Relaxed structures from a DFT study of interstitial H at the I2 stacking fault on (0001) in GaN (P63mc)

They can include metastable forms and reference structures, such as a clean host or a free molecule. Learned potentials proposed many of the starting structures, and made any amorphous part.

A guest at one site (Ga120HN120, charge +1), relaxed in r2SCAN:
241
Lattice="9.551 -5.5143 0 0 11.0286 0 -1.5918 -0.9191 25.9299" pbc="T T T"
H 3.184 0.002 1.194
N 4.777 -2.752 1.944
N 7.963 -2.758 1.944
N 0.004 -0.002 1.944
N 6.364 -0.002 1.944
N 1.596 2.757 1.944
N 4.771 2.757 1.944
N 7.956 2.756 1.944
N 0 5.515 1.942
N 3.184 5.52 1.944
N 6.367 5.515 1.942
N 1.591 8.277 1.944
N 3.184 0.001 2.202
Ga 6.373 -3.68 2.593
Ga 7.966 -0.92 2.593
Ga 0.001 1.838 2.599
Ga 6.366 1.838 2.599
Ga 1.591 4.603 2.593
Ga 4.777 4.603 2.593
Ga 7.953 4.594 2.593
Ga -0.005 7.349 2.593
Ga 3.184 7.355 2.598
Ga 1.536 -0.951 2.656
Ga 4.832 -0.951 2.656
Ga 3.184 1.904 2.656
N 6.367 -3.676 4.54
N 7.96 -0.918 4.54
N 0.002 1.838 4.544
N 6.366 1.838 4.544
N 1.592 4.596 4.54
N 4.776 4.596 4.54
N 7.959 4.597 4.54
N 0 7.353 4.54
N 3.184 7.355 4.544
N 1.581 -0.924 4.58
N 4.786 -0.924 4.58
N 3.184 1.851 4.58
Ga 4.778 -2.767 5.207
Ga 7.958 -2.756 5.19
Ga -0.01 0.004 5.207
Ga 3.184 0.001 5.207
Ga 6.377 0.004 5.207
Ga 1.584 2.765 5.207
Ga 4.784 2.765 5.207
Ga 7.96 2.759 5.19
Ga 0 5.515 5.19
Ga 3.184 5.514 5.19
Ga 6.367 5.515 5.19
Ga 1.59 8.262 5.207
N 4.776 -2.76 7.147
N 7.959 -2.756 7.136
N -0.003 0.003 7.147
N 3.184 0.001 7.147
N 6.371 0.003 7.147
N 1.589 2.76 7.147
N 4.779 2.76 7.147
N 7.96 2.758 7.136
N 0 5.515 7.136
N 3.184 5.514 7.136
N 6.367 5.515 7.136
N 1.592 8.269 7.147
Ga 6.37 -3.677 7.786
Ga 1.59 -0.919 7.787
Ga 4.777 -0.919 7.787
Ga 7.962 -0.919 7.786
Ga -0.003 1.841 7.789
Ga 3.184 1.841 7.787
Ga 6.371 1.841 7.789
Ga 1.592 4.599 7.786
Ga 4.776 4.599 7.786
Ga 7.957 4.595 7.786
Ga 3.184 7.35 7.789
Ga -0.002 7.352 7.786
N 6.368 -3.676 9.732
N 1.591 -0.919 9.733
N 4.776 -0.918 9.733
N 7.96 -0.919 9.732
N -0.001 1.839 9.735
N 3.184 1.839 9.733
N 6.369 1.84 9.734
N 1.592 4.597 9.732
N 4.776 4.597 9.732
N 7.958 4.596 9.732
N -0.001 7.353 9.732
N 3.184 7.352 9.735
Ga 4.776 -2.757 10.371
Ga 7.959 -2.756 10.373
Ga -0.001 0.001 10.372
Ga 3.184 0.001 10.371
Ga 6.368 0.001 10.371
Ga 1.592 2.758 10.371
Ga 4.776 2.759 10.371
Ga 7.96 2.758 10.373
Ga 0 5.515 10.372
Ga 3.184 5.515 10.373
Ga 6.367 5.515 10.372
Ga 1.591 8.272 10.372
N 4.775 -2.756 12.322
N 7.959 -2.756 12.324
N 0 0.001 12.323
N 3.184 0.001 12.323
N 6.368 0.001 12.322
N 1.592 2.757 12.322
N 4.776 2.758 12.322
N 7.96 2.759 12.324
N 0.001 5.515 12.323
N 3.183 5.515 12.324
N 6.367 5.516 12.323
N 1.592 8.272 12.323
Ga 7.96 -4.595 12.961
Ga 3.183 -1.837 12.961
Ga 6.367 -1.837 12.96
Ga 1.592 0.919 12.961
Ga 4.775 0.92 12.96
Ga 7.96 0.92 12.96
Ga 0 3.676 12.96
Ga 3.184 3.676 12.96
Ga 6.368 3.678 12.96
Ga 1.592 6.434 12.961
Ga 4.775 6.435 12.96
Ga 0.001 9.192 12.962
N 7.96 -4.595 14.916
N 3.183 -1.837 14.916
N 6.366 -1.837 14.913
N 1.592 0.919 14.916
N 4.775 0.919 14.915
N 7.96 0.92 14.913
N 0 3.676 14.913
N 3.184 3.676 14.913
N 6.368 3.678 14.913
N 1.592 6.435 14.916
N 4.774 6.435 14.913
N 0.001 9.192 14.917
Ga 6.367 -3.675 15.546
Ga 7.959 -0.918 15.547
Ga 6.368 1.839 15.546
Ga 1.592 4.596 15.546
Ga 4.776 4.596 15.547
Ga 1.592 -0.918 15.554
Ga 4.775 -0.919 15.551
Ga 0.001 1.838 15.551
Ga 3.183 1.838 15.551
Ga 7.96 4.595 15.552
Ga 0 7.354 15.552
Ga 3.184 7.354 15.551
N 6.367 -3.675 17.499
N 1.592 -0.918 17.513
N 4.774 -0.92 17.508
N 7.959 -0.918 17.5
N 0.002 1.838 17.508
N 3.181 1.838 17.508
N 6.367 1.839 17.499
N 1.592 4.596 17.499
N 4.776 4.596 17.5
N 7.961 4.594 17.509
N -0.001 7.355 17.509
N 3.184 7.355 17.508
Ga 7.957 -4.593 18.129
Ga 3.183 -1.837 18.142
Ga 6.37 -1.839 18.131
Ga 1.592 0.919 18.142
Ga 4.778 0.921 18.129
Ga 7.956 0.918 18.131
Ga 0 3.68 18.131
Ga 3.184 3.68 18.131
Ga 6.365 3.675 18.131
Ga 1.592 6.432 18.129
Ga 4.779 6.433 18.131
Ga 0.001 9.192 18.142
N 7.954 -4.591 20.085
N 3.182 -1.836 20.112
N 6.372 -1.84 20.086
N 1.592 0.918 20.112
N 4.781 0.923 20.084
N 7.955 0.917 20.086
N 0 3.682 20.086
N 3.184 3.682 20.086
N 6.363 3.674 20.086
N 1.592 6.428 20.085
N 4.78 6.431 20.086
N 0.002 9.192 20.112
Ga 6.365 -3.674 20.724
Ga 1.592 -0.918 20.735
Ga 4.79 -0.912 20.706
Ga 7.959 -0.918 20.723
Ga -0.013 1.848 20.706
Ga 3.197 1.848 20.706
Ga 6.37 1.84 20.724
Ga 1.592 4.593 20.724
Ga 4.776 4.596 20.723
Ga 7.944 4.603 20.706
Ga -0.002 7.337 20.706
Ga 3.185 7.337 20.706
N 6.365 -3.674 22.683
N 4.802 -0.908 22.662
N 7.959 -0.918 22.681
N 6.37 1.84 22.683
N -0.022 1.857 22.663
N 3.206 1.857 22.662
N 1.592 4.593 22.683
N 4.776 4.596 22.681
N 7.932 4.606 22.662
N -0.005 7.325 22.662
N 3.188 7.325 22.663
N 1.592 -0.918 22.764
Ga 3.261 -1.882 23.236
Ga 1.592 1.009 23.236
Ga -0.077 9.147 23.236
Ga 7.953 -4.591 23.319
Ga 6.381 -1.84 23.324
Ga 4.782 0.923 23.319
Ga 7.951 0.91 23.324
Ga -0.004 3.69 23.324
Ga 3.188 3.69 23.324
Ga 6.354 3.674 23.324
Ga 1.592 6.427 23.319
Ga 4.784 6.424 23.324
N 3.22 -1.858 25.223
Ga 1.592 -0.918 25.215
N 1.592 0.962 25.223
N -0.036 9.17 25.223
N 7.962 -4.596 25.275
N 6.366 -1.837 25.278
N 4.773 0.918 25.275
N 7.96 0.921 25.278
N 0 3.676 25.278
N 3.184 3.676 25.278
N 6.369 3.678 25.278
N 1.592 6.437 25.275
N 4.774 6.435 25.278
Ga 7.952 -6.426 25.925
Ga 6.366 -3.675 25.924
Ga 4.783 -0.912 25.925
Ga -0.009 1.842 25.925
Ga 3.193 1.842 25.925
Ga 6.369 1.84 25.924
Ga -1.592 4.596 25.923
Ga 1.592 4.595 25.924
Ga 4.776 4.596 25.923
Ga 0.002 7.344 25.925
Ga 3.182 7.344 25.925

A guest at one site (Ga120HN120, charge +1), relaxed in r2SCAN:
241
Lattice="9.551 -5.5143 0 0 11.0286 0 -1.5918 -0.9191 25.9299" pbc="T T T"
Ga 7.954 -2.758 0.001
Ga 3.188 -0.001 0.002
Ga 6.367 -0.003 0.004
Ga 7.959 2.748 0.003
Ga 1.597 2.757 0.001
Ga 4.776 2.755 0.002
Ga 0 5.511 0.002
Ga 3.184 5.512 0.004
Ga 6.363 5.513 0.002
Ga 1.592 8.263 0.003
Ga 4.775 8.269 0.002
Ga 0 11.021 0.04
N 4.776 -2.76 1.946
N 7.961 -2.761 1.943
N 3.183 -0.003 1.945
N 6.368 -0.003 1.946
N 1.59 2.754 1.943
N 4.775 2.754 1.945
N 7.959 2.756 1.945
N 0 5.512 1.945
N 3.184 5.512 1.946
N 6.368 5.511 1.945
N 1.592 8.27 1.945
N 0 -0.002 1.957
Ga 6.367 -3.679 2.595
Ga 1.598 -0.925 2.601
Ga 4.776 -0.922 2.595
Ga 7.96 -0.921 2.595
Ga 0 1.842 2.601
Ga 3.184 1.836 2.595
Ga 6.366 1.835 2.595
Ga 1.592 4.594 2.595
Ga 4.775 4.592 2.595
Ga 7.953 4.59 2.601
Ga 0 7.35 2.595
Ga 3.185 7.35 2.595
N 6.368 -3.678 4.539
N 1.592 -0.921 4.542
N 4.775 -0.921 4.54
N 7.959 -0.921 4.539
N 0 1.837 4.542
N 3.183 1.836 4.539
N 6.368 1.836 4.54
N 1.592 4.593 4.539
N 4.776 4.594 4.54
N 7.959 4.593 4.542
N 0 7.351 4.54
N 3.184 7.351 4.54
Ga 4.775 -2.759 5.186
Ga 7.958 -2.758 5.188
Ga 0 -0.002 5.189
Ga 3.185 -0.001 5.188
Ga 6.367 -0.002 5.186
Ga 1.593 2.756 5.188
Ga 4.776 2.756 5.186
Ga 7.959 2.754 5.188
Ga 0 5.512 5.186
Ga 3.184 5.513 5.186
Ga 6.367 5.513 5.188
Ga 1.592 8.269 5.188
N 4.776 -2.758 7.133
N 7.959 -2.758 7.134
N 0 -0.001 7.135
N 3.184 -0.001 7.134
N 6.368 -0.001 7.133
N 1.592 2.756 7.134
N 4.776 2.756 7.133
N 7.959 2.756 7.134
N 0 5.513 7.133
N 3.184 5.513 7.133
N 6.367 5.513 7.134
N 1.592 8.27 7.134
Ga 6.367 -3.677 7.777
Ga 1.592 -0.92 7.777
Ga 4.776 -0.92 7.776
Ga 7.959 -0.92 7.776
Ga 0 1.837 7.777
Ga 3.184 1.837 7.777
Ga 6.367 1.837 7.776
Ga 1.592 4.594 7.776
Ga 4.775 4.594 7.776
Ga 7.959 4.594 7.777
Ga 0 7.351 7.777
Ga 3.184 7.351 7.776
N 6.367 -3.677 9.727
N 1.592 -0.919 9.727
N 4.776 -0.919 9.727
N 7.959 -0.92 9.727
N 0 1.838 9.727
N 3.184 1.838 9.727
N 6.368 1.838 9.727
N 1.592 4.595 9.727
N 4.776 4.595 9.727
N 7.959 4.595 9.728
N 0 7.352 9.727
N 3.183 7.352 9.727
Ga 4.775 -2.758 10.364
Ga 7.959 -2.758 10.364
Ga 0 0 10.365
Ga 3.184 0 10.364
Ga 6.368 0 10.364
Ga 1.592 2.757 10.364
Ga 4.776 2.757 10.364
Ga 7.959 2.757 10.364
Ga 0 5.514 10.364
Ga 3.184 5.514 10.364
Ga 6.367 5.514 10.365
Ga 1.591 8.271 10.364
N 4.775 -2.757 12.32
N 7.959 -2.758 12.32
N 0 0 12.321
N 3.184 0.001 12.32
N 6.368 0 12.319
N 1.592 2.757 12.32
N 4.777 2.758 12.32
N 7.959 2.758 12.321
N 0 5.514 12.32
N 3.183 5.515 12.319
N 6.368 5.515 12.321
N 1.591 8.272 12.32
Ga 7.959 -4.596 12.957
Ga 3.183 -1.837 12.955
Ga 6.367 -1.838 12.955
Ga 1.592 0.919 12.956
Ga 4.776 0.92 12.955
Ga 7.959 0.92 12.956
Ga 0 3.676 12.955
Ga 3.184 3.677 12.955
Ga 6.368 3.677 12.957
Ga 1.591 6.434 12.955
Ga 4.775 6.434 12.956
Ga -0.001 9.191 12.957
N 7.959 -4.596 14.918
N 3.183 -1.837 14.913
N 6.367 -1.838 14.913
N 1.591 0.919 14.915
N 4.776 0.921 14.913
N 7.959 0.921 14.915
N 0 3.676 14.913
N 3.185 3.678 14.913
N 6.369 3.678 14.918
N 1.591 6.435 14.913
N 4.776 6.434 14.915
N -0.001 9.192 14.918
Ga 6.367 -3.675 15.548
Ga 1.592 -0.918 15.549
Ga 4.775 -0.918 15.545
Ga 7.959 -0.918 15.545
Ga 0 1.839 15.548
Ga 3.184 1.839 15.546
Ga 6.367 1.839 15.549
Ga 1.592 4.596 15.546
Ga 4.776 4.596 15.549
Ga 0 7.354 15.549
Ga 3.183 7.354 15.546
Ga 7.959 4.596 15.553
N 6.368 -3.674 17.51
N 1.591 -0.919 17.511
N 4.775 -0.917 17.503
N 7.959 -0.916 17.502
N -0.001 1.84 17.51
N 3.183 1.839 17.503
N 6.367 1.841 17.511
N 1.592 4.597 17.503
N 4.777 4.595 17.511
N 7.959 4.597 17.522
N 0 7.355 17.511
N 3.184 7.353 17.503
Ga 7.959 -4.587 18.133
Ga 3.186 -1.839 18.134
Ga 6.367 -1.832 18.132
Ga 1.594 0.921 18.134
Ga 4.772 0.919 18.133
Ga 7.959 0.919 18.135
Ga 0 3.682 18.132
Ga 3.181 3.675 18.134
Ga 6.363 3.675 18.138
Ga 1.595 6.434 18.133
Ga 4.773 6.435 18.134
Ga 0.004 9.19 18.138
N 7.959 -4.588 20.116
N 3.184 -1.839 20.091
N 6.367 -1.832 20.09
N 1.594 0.92 20.093
N 4.773 0.921 20.091
N 7.959 0.918 20.093
N 0 3.682 20.089
N 3.183 3.675 20.091
N 6.37 3.679 20.122
N 1.594 6.435 20.091
N 4.773 6.435 20.093
N -0.003 9.194 20.122
Ga 6.352 -3.663 20.718
Ga 1.606 -0.912 20.726
Ga 4.774 -0.917 20.724
Ga 7.959 -0.92 20.729
Ga 3.186 1.84 20.73
Ga 6.366 1.823 20.724
Ga 0.016 1.852 20.718
Ga 1.593 4.598 20.724
Ga 4.761 4.602 20.726
Ga 7.959 4.606 20.655
Ga 0.001 7.337 20.724
Ga 3.181 7.354 20.73
N 6.344 -3.653 22.673
N 1.613 -0.917 22.68
N 4.772 -0.92 22.678
N 7.959 -0.921 22.685
N 3.182 1.836 22.685
N 6.359 1.806 22.678
N 0.024 1.862 22.673
N 1.596 4.595 22.678
N 4.754 4.597 22.68
N 0.009 7.32 22.678
N 3.186 7.35 22.685
N 7.96 4.576 22.772
Ga 7.96 -4.414 23.316
Ga 3.203 -1.846 23.334
Ga 6.357 -1.811 23.333
Ga 1.598 0.918 23.337
Ga 4.758 0.901 23.334
Ga 7.959 0.91 23.337
Ga 6.25 3.597 23.324
Ga 0.01 3.703 23.333
Ga 3.164 3.668 23.333
Ga 1.609 6.416 23.334
Ga 4.77 6.432 23.337
Ga 0.117 9.112 23.325
H 7.956 4.694 23.791
N 7.959 -4.601 25.257
N 3.184 -1.841 25.28
N 6.367 -1.84 25.279
N 1.591 0.916 25.28
N 4.775 0.916 25.28
N 7.959 0.917 25.281
N 0 3.674 25.279
N 3.183 3.673 25.28
N 6.369 3.673 25.268
N 1.593 6.43 25.28
N 4.776 6.43 25.28
N -0.001 9.187 25.268

A guest at one site (Ga120HN120, charge +1), relaxed in r2SCAN:
241
Lattice="9.551 -5.5143 0 0 11.0286 0 -1.5918 -0.9191 25.9299" pbc="T T T"
Ga 7.951 -2.752 -0.001
Ga 3.192 0.009 -0.001
Ga 7.962 2.75 -0.001
Ga 1.602 2.762 -0.001
Ga 6.361 5.523 -0.001
Ga 1.591 8.264 -0.001
H 0.001 0.002 1.198
N 4.78 -2.757 1.947
N 7.965 -2.756 1.947
N 3.181 -0.001 1.947
N 6.368 0.002 1.945
N 1.588 2.758 1.947
N 4.773 2.757 1.947
N 7.959 2.764 1.947
N 0.001 5.521 1.947
N 3.185 5.517 1.945
N 6.372 5.513 1.947
N 1.594 8.278 1.947
N 0.001 0.002 2.206
Ga 6.37 -3.675 2.602
Ga 4.783 -0.919 2.597
Ga 7.959 -0.91 2.597
Ga 3.183 1.84 2.602
Ga 6.363 1.836 2.597
Ga 1.594 4.604 2.597
Ga 4.77 4.595 2.597
Ga 3.19 7.35 2.597
Ga 0.001 7.356 2.602
Ga 1.649 -0.949 2.66
Ga 0.001 1.905 2.66
Ga 7.904 4.565 2.66
N 6.37 -3.675 4.547
N 4.777 -0.916 4.543
N 7.96 -0.917 4.543
N 3.183 1.839 4.547
N 6.369 1.84 4.543
N 1.593 4.597 4.543
N 4.776 4.598 4.543
N 0.001 7.356 4.547
N 3.185 7.354 4.543
N 1.604 -0.923 4.584
N 0.001 1.853 4.584
N 7.95 4.591 4.584
Ga 4.776 -2.754 5.194
Ga 7.952 -2.748 5.211
Ga 0.001 0.002 5.211
Ga 3.195 0.006 5.211
Ga 6.368 0.002 5.193
Ga 7.958 2.749 5.211
Ga 1.601 2.766 5.211
Ga 4.778 2.76 5.194
Ga 0.001 5.515 5.194
Ga 3.185 5.517 5.193
Ga 6.359 5.52 5.211
Ga 1.595 8.263 5.211
N 4.776 -2.755 7.14
N 6.368 0.002 7.139
N 4.778 2.76 7.14
N 0.001 5.516 7.14
N 3.185 5.517 7.139
N 7.957 -2.753 7.151
N 0.001 0.002 7.151
N 3.188 0.004 7.151
N 1.596 2.761 7.151
N 7.96 2.756 7.151
N 6.365 5.518 7.151
N 1.593 8.27 7.151
Ga 6.366 -3.672 7.793
Ga 1.595 -0.918 7.79
Ga 4.779 -0.918 7.789
Ga 7.96 -0.914 7.789
Ga 0.001 1.842 7.79
Ga 3.188 1.842 7.793
Ga 6.366 1.839 7.789
Ga 1.593 4.6 7.789
Ga 4.774 4.597 7.789
Ga 7.959 4.596 7.791
Ga 0.001 7.351 7.793
Ga 3.187 7.353 7.789
N 6.368 -3.674 9.738
N 1.594 -0.917 9.737
N 4.778 -0.918 9.736
N 7.961 -0.916 9.736
N 0.001 1.841 9.737
N 3.186 1.841 9.738
N 6.368 1.84 9.736
N 1.593 4.599 9.736
N 4.776 4.597 9.736
N 7.96 4.597 9.737
N 0.001 7.354 9.738
N 3.186 7.354 9.736
Ga 4.776 -2.755 10.376
Ga 7.96 -2.755 10.375
Ga 0.001 0.002 10.375
Ga 3.186 0.002 10.375
Ga 6.369 0.002 10.375
Ga 1.593 2.76 10.375
Ga 4.777 2.76 10.376
Ga 7.96 2.759 10.375
Ga 0.001 5.516 10.376
Ga 3.185 5.517 10.375
Ga 6.368 5.516 10.375
Ga 1.593 8.273 10.375
N 4.776 -2.755 12.327
N 7.96 -2.756 12.326
N 0.001 0.002 12.326
N 3.185 0.003 12.326
N 6.369 0.002 12.327
N 1.594 2.759 12.326
N 4.778 2.76 12.327
N 7.96 2.759 12.327
N 0.001 5.516 12.327
N 3.185 5.517 12.327
N 6.368 5.516 12.327
N 1.592 8.274 12.326
Ga 7.96 -4.594 12.964
Ga 3.184 -1.835 12.963
Ga 6.368 -1.837 12.963
Ga 1.593 0.921 12.964
Ga 4.777 0.922 12.963
Ga 7.96 0.922 12.965
Ga 0.001 3.677 12.963
Ga 3.185 3.679 12.963
Ga 6.369 3.679 12.965
Ga 1.592 6.436 12.963
Ga 4.777 6.435 12.965
Ga 0.001 9.193 12.964
N 7.96 -4.594 14.92
N 3.184 -1.835 14.917
N 6.368 -1.837 14.917
N 1.592 0.921 14.919
N 4.778 0.922 14.917
N 7.96 0.922 14.919
N 0.001 3.677 14.917
N 3.186 3.679 14.917
N 6.37 3.679 14.92
N 1.592 6.436 14.917
N 4.778 6.435 14.919
N 0 9.193 14.92
Ga 7.96 -0.917 15.55
Ga 3.185 1.84 15.55
Ga 3.184 7.355 15.55
Ga 6.37 -3.674 15.555
Ga 1.592 -0.918 15.555
Ga 4.777 -0.917 15.55
Ga 0 1.84 15.555
Ga 6.368 1.841 15.555
Ga 1.593 4.597 15.55
Ga 4.777 4.597 15.555
Ga 7.96 4.598 15.557
Ga 0.001 7.356 15.555
N 6.371 -3.674 17.512
N 1.591 -0.919 17.512
N 4.777 -0.917 17.503
N 7.96 -0.917 17.503
N -0.001 1.84 17.512
N 3.185 1.84 17.503
N 6.368 1.842 17.512
N 1.593 4.597 17.503
N 4.778 4.596 17.512
N 7.96 4.597 17.516
N 0.002 7.357 17.512
N 3.185 7.355 17.503
Ga 7.96 -4.594 18.145
Ga 3.188 -1.838 18.134
Ga 6.369 -1.833 18.134
Ga 1.595 0.923 18.133
Ga 4.774 0.92 18.134
Ga 7.96 0.919 18.133
Ga 0.001 3.682 18.134
Ga 3.182 3.677 18.134
Ga 6.369 3.679 18.145
Ga 1.596 6.434 18.134
Ga 4.774 6.437 18.133
Ga 0 9.193 18.145
N 7.96 -4.595 20.115
N 3.19 -1.838 20.09
N 6.368 -1.83 20.09
N 1.598 0.924 20.088
N 4.772 0.919 20.09
N 7.96 0.915 20.088
N 0.001 3.684 20.09
N 3.18 3.676 20.09
N 6.37 3.679 20.115
N 1.598 6.433 20.09
N 4.771 6.439 20.088
N -0.001 9.194 20.115
Ga 6.355 -3.665 20.71
Ga 1.608 -0.91 20.71
Ga 4.777 -0.917 20.726
Ga 7.96 -0.92 20.728
Ga 0.014 1.85 20.71
Ga 3.187 1.842 20.728
Ga 6.367 1.824 20.71
Ga 1.593 4.597 20.726
Ga 4.762 4.604 20.71
Ga 7.96 4.597 20.739
Ga 0.003 7.338 20.71
Ga 3.182 7.356 20.728
N 6.346 -3.656 22.666
N 1.62 -0.907 22.666
N 4.777 -0.917 22.684
N 7.96 -0.92 22.687
N 3.187 1.842 22.687
N 6.364 1.812 22.666
N 0.023 1.859 22.666
N 1.593 4.597 22.684
N 4.75 4.608 22.666
N 0.006 7.326 22.666
N 3.182 7.356 22.687
N 7.96 4.597 22.768
Ga 7.96 -4.504 23.24
Ga 6.291 3.634 23.24
Ga 0.078 9.148 23.24
Ga 3.198 -1.838 23.327
Ga 6.364 -1.823 23.327
Ga 1.599 0.925 23.323
Ga 4.768 0.911 23.327
Ga 7.96 0.914 23.323
Ga 0.005 3.691 23.327
Ga 3.172 3.676 23.327
Ga 1.602 6.426 23.327
Ga 4.771 6.439 23.323
N 7.96 -4.551 25.227
N 6.332 3.657 25.227
Ga 7.96 4.597 25.218
N 0.038 9.172 25.227
N 3.184 -1.835 25.282
N 6.369 -1.837 25.282
N 1.59 0.92 25.278
N 4.778 0.922 25.282
N 7.96 0.924 25.278
N 0.001 3.677 25.282
N 3.186 3.679 25.282
N 1.592 6.436 25.282
N 4.779 6.434 25.278
Ga 3.184 -3.673 25.927
Ga 4.777 -0.917 25.927
Ga 3.186 1.841 25.927
Ga -1.591 4.596 25.927
Ga 1.593 4.597 25.927
